Relaxed structures: amorphous W50B40Ta10

A learned potential made each cell by melting and quenching, and DFT then relaxed it at 0 K.

A cell of the glass, with its volume free (40 B, 10 Ta and 50 W atoms), relaxed in r2SCAN:
100
Lattice="10.7119 0 0 0 10.7119 0 0 0 10.7119" pbc="T T T"
W 2.031 0.684 0.112
W 8.886 3.057 0.06
W 2.769 8.544 0.092
W 10.582 9.397 0.074
W 5.176 3.747 0.179
B 0.444 2.728 0.426
Ta 5.114 10.22 0.409
W 7.778 0.536 0.462
B 5.803 1.713 0.66
B 5.165 7.787 0.673
B 8.448 5.011 0.903
W 3.761 6.022 0.975
W 9.16 7.078 1.08
B 1.628 4.922 1.292
B 8.839 9.561 1.367
B 3.363 3.886 1.564
W 6.477 6.024 1.708
B 3.293 10.161 1.688
W 1.028 7.054 1.754
Ta 10.42 0.923 1.913
W 3.896 1.574 2.032
W 6.874 8.684 2.055
B 6.118 0.749 2.17
B 8.654 2.224 2.179
Ta 10.125 4.191 2.184
W 1.639 2.774 2.429
B 4.828 4.478 2.371
W 6.674 3.02 2.462
Ta 3.895 8.105 2.867
W 1.532 9.806 2.872
W 8.071 0.231 3.193
B 8.159 7.022 3.195
W 9.811 8.773 3.2
B 4.665 5.975 3.277
B 9.909 6.41 3.341
W 2.618 5.092 3.396
B 3.631 10.48 3.508
B 7.751 8.612 4.103
W 5.787 9.8 4.131
B 10.269 0.107 4.238
W 8.018 4.846 4.199
W 5.21 1.559 4.292
B 3.217 2.878 4.337
W 9.297 2.239 4.503
W 6.244 6.865 4.487
W 1.238 7.159 4.46
Ta 1.591 1.244 4.708
Ta 5.074 4.2 4.809
W 10.694 4.671 4.793
B 7.163 1.012 5.126
B 7.065 2.904 5.059
W 8.988 7.226 5.484
W 3.645 6.56 5.55
B 6.945 8.614 5.627
W 3.247 9.573 5.59
W 8.53 10.082 5.694
B 5.227 8.332 5.825
Ta 0.47 9.218 5.811
B 0.365 2.746 5.97
W 2.188 4.197 6.078
B 9.128 5.144 6.172
B 5.888 2.687 6.434
W 3.809 1.749 6.559
B 2.182 7.746 6.715
B 2.016 0.209 6.83
W 5.879 10.489 6.753
W 10.402 0.777 6.859
W 7.067 4.747 6.901
B 5.383 6.233 6.9
W 7.907 1.849 7.014
Ta 0.427 6.31 7.161
W 7.016 7.707 7.537
W 9.863 3.684 7.56
B 8.809 6.123 7.568
Ta 4.322 4.166 7.757
W 4.224 8.131 7.778
W 1.61 2.142 7.964
B 1.336 4.36 8.299
W 1.537 9.132 8.36
B 10.189 9.849 8.477
W 2.637 6.211 8.638
W 8.083 10.298 8.589
W 3.727 10.671 8.646
B 7.758 3.325 8.766
B 5.888 9.578 8.813
B 3.688 2.214 8.91
W 9.545 7.753 8.856
W 5.945 1.738 8.977
B 6.205 4.077 8.958
B 8.232 1.676 9.252
W 5.404 6.209 9.494
W 10.407 1.128 9.595
W 7.902 5.499 9.578
B 4.937 8.468 9.787
B 0.869 7.356 9.902
Ta 0 5.097 10.097
W 7.187 8.265 10.218
W 2.461 3.647 10.253
B 4.184 1.61 10.462
B 1.897 6.137 10.674

A cell of the glass, with its volume free (40 B, 10 Ta and 50 W atoms), relaxed in r2SCAN:
100
Lattice="10.7315 0 0 0 10.7315 0 0 0 10.7315" pbc="T T T"
W 10.134 10.472 0.007
W 3.091 6.808 0.235
W 4.778 9.345 0.334
W 10.661 2.868 0.368
B 3.651 2.463 0.493
W 1.977 9.8 0.595
B 8.215 10.544 0.943
B 1.953 1.867 0.951
W 8.387 5.64 0.96
W 2.476 4.152 1.171
B 4.689 5.334 1.406
W 7.285 8.113 1.364
Ta 6.516 3.588 1.457
B 5.006 7.354 1.521
W 10.439 7.758 1.521
W 6.487 0.469 1.813
B 3.471 8.442 1.775
B 1.447 6.187 1.977
Ta 3.764 0.908 2.214
Ta 9.414 1.385 2.159
B 0.102 9.987 2.232
B 1.318 0.533 2.504
W 10.462 4.67 2.504
B 8.131 4.596 2.991
W 3.485 6.577 2.977
W 8.587 9.612 3.035
B 5.593 2.139 3.149
W 6.268 5.943 3.132
B 7.361 2.067 3.202
B 1.848 4.928 3.231
W 1.4 2.583 3.311
W 4.109 3.89 3.296
W 5.218 8.863 3.255
W 2.056 9.208 3.255
W 9.029 6.719 3.62
B 7.222 7.954 3.598
B 10.537 8.765 3.619
B 2.209 0.598 4.14
B 3.78 10.416 4.177
Ta 0.998 6.952 4.269
W 10.68 0.186 4.522
Ta 9.301 3.044 4.543
B 7.876 5.166 4.649
B 2.718 5.343 4.662
W 6.545 3.459 4.802
B 7.142 9.223 4.757
W 3.986 1.753 5.026
Ta 7.853 0.64 5.056
B 2.594 3.518 5.172
W 0.588 4.613 5.285
W 6.918 7.078 5.632
W 3.642 7.505 5.572
W 9.372 8.571 5.67
W 5.268 9.958 5.736
W 4.449 4.694 5.797
W 2.451 9.893 5.943
B 5.915 1.465 6.104
W 1.273 1.935 6.19
B 9.734 1.601 6.312
B 2.335 5.669 6.319
B 0.347 9.732 6.494
W 9.055 5.373 6.597
B 7.381 9.294 6.551
B 5.229 6.481 6.736
B 10.139 3.309 6.775
B 3.146 2.993 6.89
Ta 1.013 7.402 7.084
W 7.931 2.65 7.228
W 3.838 0.711 7.634
W 9.094 10.645 7.603
W 5.218 3.019 7.664
W 6.597 0.369 7.848
B 10.359 8.967 7.825
W 1.071 4.503 7.925
W 6.606 5.273 7.94
Ta 5.629 8.255 7.971
W 3.692 5.912 8.128
Ta 8.532 7.624 8.212
W 1.317 10.512 8.462
W 10.465 1.95 8.599
B 10.371 6.131 8.597
W 3.128 8.493 8.822
W 2.542 2.533 9.129
B 1.758 6.434 9.099
B 4.96 10.169 9.081
W 9.037 4.346 9.219
B 6.786 3.297 9.417
B 2.444 4.831 9.693
W 0.459 8.102 9.708
B 3.364 10.657 9.718
W 7.208 9.642 9.922
B 9.527 6.65 10.043
W 8.127 1.566 10.073
W 4.682 4.246 10.142
Ta 5.301 1.432 10.184
B 6.987 4.859 10.165
W 5.908 6.773 10.245
B 1.138 1.087 10.311
B 9.016 8.285 10.482
W 0.468 5.454 10.707

A cell of the glass, with its volume free (40 B, 10 Ta and 50 W atoms), relaxed in r2SCAN:
100
Lattice="10.7315 0 0 0 10.7315 0 0 0 10.7315" pbc="T T T"
B 0.558 4.826 0.338
W 6.705 1.718 0.544
B 4.302 4.488 0.732
B 0.387 1.68 0.814
B 9.774 9.34 0.751
W 5.034 6.673 0.898
B 7.106 5.838 1.029
B 3.341 9.663 1.022
B 8.202 3.274 1.094
W 7.79 7.946 1.213
W 4.019 1.017 1.312
W 9.127 0.82 1.375
B 10.396 5.658 1.545
B 1.358 5.929 1.541
W 1.242 10.4 1.452
B 3.836 3.195 1.684
W 10.247 3.398 1.86
W 2.505 7.774 1.965
B 7.297 10.135 1.965
W 5.283 9.074 2.085
W 6.006 4.21 2.163
B 8.99 9.561 2.308
B 5.745 1.99 2.438
W 10.461 7.774 2.365
B 0.154 1.317 2.626
W 3.237 5.138 2.621
W 2.051 2.388 2.769
Ta 8.599 5.353 2.843
W 6.404 6.666 3.229
B 4.267 7.252 3.211
B 8.199 0.241 3.3
W 7.775 2.55 3.312
B 1.291 8.918 3.473
W 0.719 5.162 3.57
Ta 3.113 10.382 3.59
W 5.989 0.253 3.818
W 4.407 2.745 3.947
W 10.33 10.388 3.992
W 7.897 8.804 4.071
B 6.962 4.566 4.36
W 10.518 2.493 4.535
B 2.55 4.098 4.595
W 4.823 5.355 4.831
Ta 2.56 7.14 4.83
Ta 10.115 7.28 5.01
W 5.241 8.34 5.087
B 4.465 0.992 5.305
W 8.174 0.872 5.513
W 2.188 1.782 5.488
W 9.021 4.406 5.472
W 1.383 9.51 5.671
W 7.607 6.494 5.814
B 6.791 9.868 5.798
B 3.277 10.627 5.953
W 6.451 2.983 6.076
B 5.971 0.633 6.207
W 0.944 4.639 6.203
B 0.982 7.178 6.485
W 3.546 3.74 6.64
B 4.227 6.905 6.562
W 10.524 0.831 6.874
Ta 8.817 9.2 6.971
B 5.921 7.624 7.103
B 8.641 2.283 7.215
B 10.237 3.112 7.289
W 5.79 5.361 7.318
W 3.568 8.95 7.326
B 2.081 0.161 7.374
W 4.267 1.196 7.579
W 9.897 6.627 7.735
W 2.385 6.347 7.889
W 6.03 9.717 7.912
B 8.656 0.631 8.111
B 5.18 3.331 8.12
W 8.183 4.396 8.068
W 0.849 8.787 8.076
W 1.528 2.191 8.422
W 6.777 1.824 8.632
B 2.458 4.189 8.58
B 4.07 4.798 8.65
W 0.316 4.586 8.888
W 4.744 7.058 8.948
B 9.525 8.525 9.042
Ta 7.484 7.238 9.066
Ta 9.492 2.28 9.627
W 2.94 10.726 9.566
Ta 10.67 10.558 9.651
B 5.143 0.649 9.802
W 3.832 2.824 9.98
W 5.947 4.631 9.981
Ta 7.819 10.074 10.002
B 7.651 3.383 10.087
W 2.706 8.231 10.08
W 2.64 5.509 10.474
Ta 0.18 7.227 10.466
B 5.949 8.494 10.509
W 8.95 5.184 10.579
B 4.778 9.846 10.644
B 1.887 1.538 10.726
B 0.935 3.113 10.691

A cell of the glass, with its volume free (40 B, 10 Ta and 50 W atoms), relaxed in r2SCAN:
100
Lattice="10.7148 0 0 0 10.7148 0 0 0 10.7148" pbc="T T T"
W 3.832 4.626 0.055
W 9.438 5.212 0.368
B 5.317 2.837 0.513
W 1.503 6.55 0.536
W 3.297 1.697 0.62
B 9.991 2.856 0.667
B 7.771 0.399 0.977
W 7.644 2.768 0.961
B 8.749 8.207 0.961
W 9.968 10.032 1.039
Ta 1.279 3.993 1.135
B 5.93 4.248 1.213
B 10.374 7.718 1.422
B 3.336 7.781 1.396
B 7.41 5.03 1.473
B 1.576 0.01 1.555
Ta 5.411 6.407 1.603
W 3.947 10.037 1.705
W 5.823 1.251 2.222
Ta 6.884 9.228 2.215
W 0.69 1.819 2.55
W 4.209 3.69 2.507
W 8.21 6.688 2.643
W 9.208 3.737 2.738
W 1.558 8.608 2.699
W 10.674 6.007 2.934
B 0.276 10.451 2.919
Ta 8.707 0.877 3.121
W 2.607 5.955 3.121
B 2.226 3.551 3.425
W 4.276 8.102 3.523
B 0.483 3.835 3.625
B 4.664 5.632 3.628
W 3.243 1.426 3.686
B 6.303 7.181 3.716
W 6.565 4.556 3.75
B 4.955 10.364 3.77
B 6.731 0.135 4.024
B 2.97 9.891 3.996
Ta 9.928 8.695 4.109
B 0.914 7.091 4.439
B 8.118 9.907 4.606
W 5.673 2.095 4.713
B 1.566 2.58 4.729
W 1.123 0.159 4.976
B 7.686 3.003 5.143
Ta 10.057 2.347 5.201
W 3.749 4.007 5.266
W 9.034 4.762 5.259
W 6.18 9.061 5.349
W 1.253 4.965 5.406
B 9.595 10.63 5.44
W 7.704 6.883 5.483
W 2.416 8.089 5.501
W 4.973 6.481 5.551
W 3.935 10.571 5.932
W 7.615 0.854 6.016
B 3.772 2.016 6.113
W 10.283 6.859 6.312
B 2.972 5.835 6.445
W 6.547 4.644 6.626
B 4.541 8.456 6.693
B 10.441 4.197 6.949
W 8.422 9.189 7.022
B 1.913 0.274 7.103
W 1.582 2.607 7.071
Ta 0.48 9.123 7.307
B 3.687 7.096 7.362
Ta 5.69 2.209 7.513
W 8.392 2.956 7.521
W 10.164 0.874 7.569
Ta 6.101 7.274 8.017
W 5.734 10.084 7.953
W 4.187 4.877 8.109
W 1.611 6.613 8.075
W 3.107 9.185 8.163
B 7.607 0.686 8.284
W 8.781 5.489 8.261
B 8.271 7.615 8.529
W 3.361 1.263 8.581
B 1.396 10.659 8.737
W 10.708 3.523 9.095
B 10.488 10.096 9.431
B 1.883 4.851 9.526
B 4.672 2.857 9.563
B 2.209 3.104 9.615
W 6.508 4.479 9.63
B 0.253 5.682 9.571
B 8.552 3.562 9.748
W 10.114 7.782 9.677
B 5.065 6.342 9.855
W 7.833 9.487 9.865
W 8.957 1.33 9.959
B 4.035 10.399 9.962
W 5.949 0.868 10.216
W 0.835 1.307 10.406
W 7.39 6.918 10.533
W 5.1 8.588 10.462
Ta 1.87 9.13 10.516
B 3.612 6.977 10.592

A cell of the glass, with its volume free (40 B, 10 Ta and 50 W atoms), relaxed in r2SCAN:
100
Lattice="10.7295 0 0 0 10.7295 0 0 0 10.7295" pbc="T T T"
B 0.211 7.361 0.019
B 9.432 10.248 0.348
Ta 5.197 1.356 0.402
W 6.671 6.824 0.462
B 8.33 5.326 0.624
W 2.69 2.282 0.727
W 6.567 3.877 0.744
W 3.958 7.487 0.672
B 0.386 1.944 0.896
B 0.873 3.751 0.955
W 9.347 3.332 1.158
Ta 3.339 10.181 1.345
W 1.566 6.468 1.459
W 0.339 9.067 1.48
B 5.495 8.942 1.564
W 7.815 9.11 1.632
B 1.261 0.614 1.71
W 9.385 6.928 1.774
B 2.194 4.281 1.978
W 4.328 5.102 1.988
W 9.655 0.651 2.168
B 2.365 8.405 2.375
Ta 7.244 1.904 2.569
W 0.019 4.922 2.806
B 5.834 3.622 2.931
W 7.617 5.045 2.862
B 3.326 7.024 2.917
W 4.148 2.061 3.061
W 5.648 7.425 3.113
Ta 1.144 2.452 3.157
W 5.659 10.372 3.254
B 7.843 10.453 3.284
B 7.86 7.247 3.429
B 2.883 4.076 3.584
B 3.441 0.083 3.653
W 1.251 10.267 3.742
B 4.593 4.043 4.016
W 1.164 7.277 3.957
Ta 9.461 8.916 4.008
B 10.148 0.72 4.232
Ta 9.309 3.17 4.377
W 3.533 8.797 4.488
B 2.581 1.192 4.685
W 3.712 5.873 4.816
W 9.389 6.142 4.831
Ta 6.411 3.014 5.082
W 1.193 4.761 5.209
B 5.078 7.545 5.217
W 8.163 0.501 5.303
W 6.868 6.495 5.449
W 4.654 0.624 5.52
B 10.291 10.34 5.626
W 3.305 3.029 5.688
W 0.52 1.736 5.776
B 8.128 4.534 6.078
B 2.081 6.786 6.083
B 0.349 6.88 6.147
W 6.142 9.208 6.108
Ta 1.431 9.089 6.351
B 6.497 1.235 6.789
Ta 9.269 8.351 6.822
B 3.778 9.663 6.855
B 5.037 2.356 6.974
W 5.508 4.644 7.023
B 8.402 6.04 7.052
W 8.461 2.545 7.153
W 4.078 7.334 7.162
B 1.555 3.117 7.279
W 10.251 4.749 7.287
W 2.298 0.732 7.634
W 2.62 5.087 7.614
B 10.596 2.547 7.694
W 10.172 0.293 7.784
B 5.3 8.936 8.144
W 7.648 10.278 8.099
W 4.977 0.385 8.298
W 6.979 7.316 8.321
W 0.994 7.083 8.426
B 9.297 6.562 8.468
B 0.744 9.398 8.543
W 3.556 2.823 8.708
Ta 6.407 2.633 8.848
B 9.582 3.413 9.037
W 3.078 9.161 9.106
W 7.91 4.843 9.173
B 3.236 6.782 9.267
B 4.877 7.59 9.31
W 0.839 2.8 9.545
W 5.072 5.364 9.467
W 9.348 8.501 9.683
B 6.786 0.619 9.804
B 3.216 0.682 9.841
W 8.887 1.479 10.091
B 1.071 8.641 10.097
W 5.93 9.324 10.239
W 0.89 0.169 10.275
W 10.366 5.321 10.258
B 7.934 10.199 10.337
W 2.614 4.876 10.438
B 4.498 3.556 10.661

A cell of the glass, with its volume free (40 B, 10 Ta and 50 W atoms), relaxed in r2SCAN:
100
Lattice="10.7211 0 0 0 10.7211 0 0 0 10.7211" pbc="T T T"
W 9.165 9.199 0.021
Ta 8.926 1.245 0.241
W 3.953 6.824 0.218
W 6.449 7.993 0.247
W 4.299 2.164 0.356
W 4.228 9.944 0.438
B 5.715 3.833 0.604
B 0.234 10.342 0.716
B 5.981 0.758 0.763
W 2.127 3.43 1.002
W 1.231 6.161 1.086
W 8.968 6.791 1.131
B 0.137 2.426 1.278
W 9.155 3.999 1.281
B 2.743 8.441 1.413
B 2.966 0.838 1.603
B 4.595 3.837 1.931
B 9.61 10.449 1.954
B 4.721 0.721 2.104
Ta 6.358 5.472 2.133
W 7.211 10.231 2.084
W 6.389 2.344 2.326
W 0.592 8.747 2.32
B 8.974 8.804 2.34
W 4.779 7.934 2.525
W 0.943 0.775 2.633
B 10.33 5.599 2.566
B 2.481 7.489 2.823
W 9.154 1.916 2.973
W 3.483 5.407 3.013
B 8.616 5.484 2.97
W 3.36 2.401 3.203
W 3.179 9.97 3.212
Ta 0.74 3.686 3.292
B 7.719 3.934 3.293
W 7.185 7.914 3.462
B 7.406 0.802 3.876
W 9.667 7.348 3.981
B 5.346 6.286 4.099
W 9.22 10.215 4.182
W 1.229 6.195 4.283
W 5.214 0.997 4.386
B 5.063 9.408 4.381
B 2.237 0.772 4.603
Ta 5.323 3.904 4.621
B 9.939 5.077 4.649
B 9.825 3.327 4.705
B 2.673 4.139 4.664
W 7.598 5.629 4.953
W 3.211 7.818 4.979
W 7.755 2.557 5.176
W 0.961 9.656 5.305
W 0.093 1.476 5.424
W 6.835 10.231 5.694
B 0.26 7.716 5.863
W 5.641 7.764 5.853
W 2.719 2.347 6.023
B 9.107 4.113 6.041
W 8.716 8.42 6.18
Ta 3.709 10.321 6.234
W 0.859 4.236 6.293
B 5.943 5.592 6.448
Ta 3.517 5.407 6.541
B 1.46 6.631 6.498
B 9.684 10.515 6.572
W 9.83 6.101 6.784
W 5.914 1.84 6.977
B 5.486 4.095 7.042
B 7.341 6.701 6.969
B 0.737 2.34 7.422
B 4.157 3.213 7.37
B 6.964 8.473 7.518
Ta 9.088 1.898 7.645
W 2.989 8.112 7.621
Ta 7.555 4.445 7.742
W 1.306 0.227 7.82
W 10.601 8.695 8.053
W 5.496 9.858 8.407
W 8.151 10.213 8.423
W 5.55 6.872 8.476
W 3.934 1.324 8.591
W 2.325 3.45 8.666
W 1.331 6.276 8.71
B 3.523 5.983 8.814
W 8.314 7.294 8.889
B 3.197 9.994 8.975
W 4.818 4.221 9.246
B 4.207 8.469 9.499
Ta 6.662 1.953 9.587
W 9.771 5.215 9.598
B 10.546 10.62 9.556
W 0.075 2.665 9.677
B 8.55 3.302 9.681
B 10.42 7.336 10.082
B 1.076 4.599 10.183
B 2.721 5.152 10.151
Ta 1.594 8.788 10.207
W 7.054 5.2 10.276
W 1.803 0.898 10.487
B 6.907 10.362 10.468
